Relaxed structures: Pnma Cr3C2(001) on Pnma SrSnO3(001)

6 cells of Cr3C2(001) on 2 of SrSnO3(001), with [010] along [100]; the film is strained by +2.5% and −0.8% in the plane and −0.4% along its normal. The learned potential PET-MAD placed the film on the substrate, for up to three pairs of terminations. DFT then relaxed up to 6 Å on each side of the interface, with the rest of the substrate held and the rest of the film rigid, and the same atoms of each slab alone.

The strained slab of Pnma Cr3C2(001) alone (48 C and 72 Cr atoms), relaxed in r2SCAN+rVV10:
120
Lattice="5.7189 0 0 0 16.1619 0 0 0 23.04" pbc="T T F"
C 0.427 2.4 6.737
C 3.286 2.4 6.737
C 0.427 7.787 6.737
C 3.286 7.787 6.737
C 0.427 13.175 6.737
C 3.286 13.175 6.737
Cr 1.857 3.732 6.868
Cr 4.716 3.732 6.868
Cr 1.857 9.12 6.868
Cr 4.716 9.12 6.868
Cr 1.856 14.507 6.868
Cr 4.716 14.507 6.868
Cr 1.857 1.158 7.224
Cr 4.716 1.158 7.224
Cr 1.857 6.545 7.224
Cr 4.716 6.545 7.224
Cr 1.857 11.933 7.224
Cr 4.716 11.933 7.224
C 0.427 5.067 7.434
C 3.286 5.067 7.434
C 0.427 10.454 7.435
C 3.286 10.454 7.435
C 0.427 15.842 7.434
C 3.286 15.842 7.435
Cr 0.427 2.696 8.784
Cr 3.286 2.696 8.784
Cr 0.427 8.083 8.784
Cr 3.286 8.083 8.784
Cr 0.427 13.47 8.784
Cr 3.286 13.47 8.784
Cr 1.856 4.736 8.986
Cr 4.716 4.736 8.986
Cr 1.856 10.124 8.986
Cr 4.716 10.124 8.986
Cr 1.857 15.511 8.986
Cr 4.716 15.511 8.986
C 1.856 1.356 9.241
C 4.716 1.356 9.241
C 1.856 6.744 9.241
C 4.716 6.744 9.241
C 1.856 12.131 9.241
C 4.716 12.131 9.241
C 0.427 4.174 10.327
C 3.286 4.174 10.327
C 0.427 9.562 10.327
C 3.286 9.562 10.327
C 0.427 14.949 10.327
C 3.286 14.949 10.327
Cr 0.427 0.805 10.554
Cr 3.286 0.805 10.554
Cr 0.427 6.192 10.554
Cr 3.286 6.192 10.554
Cr 0.427 11.58 10.554
Cr 3.286 11.58 10.554
Cr 1.857 2.843 10.94
Cr 4.716 2.843 10.94
Cr 1.857 8.23 10.94
Cr 4.716 8.23 10.94
Cr 1.857 13.617 10.94
Cr 4.716 13.617 10.94
C 1.857 0.653 12.089
C 4.716 0.653 12.089
C 1.857 6.041 12.089
C 4.716 6.041 12.089
C 1.857 11.428 12.089
C 4.716 11.428 12.089
Cr 0.426 4.485 12.344
Cr 3.285 4.485 12.344
Cr 0.426 9.873 12.344
Cr 3.285 9.873 12.344
Cr 0.426 15.26 12.344
Cr 3.285 15.26 12.344
Cr 0.428 1.804 12.875
Cr 3.288 1.804 12.875
Cr 0.428 7.191 12.875
Cr 3.288 7.191 12.875
Cr 0.428 12.579 12.875
Cr 3.288 12.579 12.875
C 1.857 3.347 13.13
C 4.716 3.347 13.13
C 1.857 8.734 13.13
C 4.716 8.734 13.13
C 1.857 14.121 13.13
C 4.716 14.121 13.13
Cr 1.857 0.146 14.308
Cr 4.716 0.146 14.308
Cr 1.857 5.534 14.308
Cr 4.716 5.534 14.308
Cr 1.857 10.921 14.308
Cr 4.716 10.921 14.308
Cr 0.425 3.482 14.704
Cr 3.285 3.482 14.704
Cr 0.425 8.869 14.704
Cr 3.285 8.869 14.704
Cr 0.425 14.257 14.704
Cr 3.285 14.257 14.704
C 0.427 1.504 14.921
C 3.286 1.504 14.921
C 0.427 6.891 14.921
C 3.286 6.891 14.921
C 0.427 12.278 14.921
C 3.286 12.278 14.921
C 1.855 4.119 15.931
C 4.714 4.119 15.931
C 1.855 9.507 15.931
C 4.714 9.507 15.931
C 1.855 14.894 15.931
C 4.714 14.894 15.931
Cr 1.857 2.056 16.174
Cr 4.716 2.056 16.174
Cr 1.857 7.443 16.174
Cr 4.716 7.443 16.174
Cr 1.857 12.83 16.174
Cr 4.716 12.83 16.174
Cr 0.422 0.029 16.357
Cr 3.282 0.029 16.357
Cr 0.422 5.417 16.357
Cr 3.282 5.417 16.357
Cr 0.422 10.804 16.357
Cr 3.282 10.804 16.357
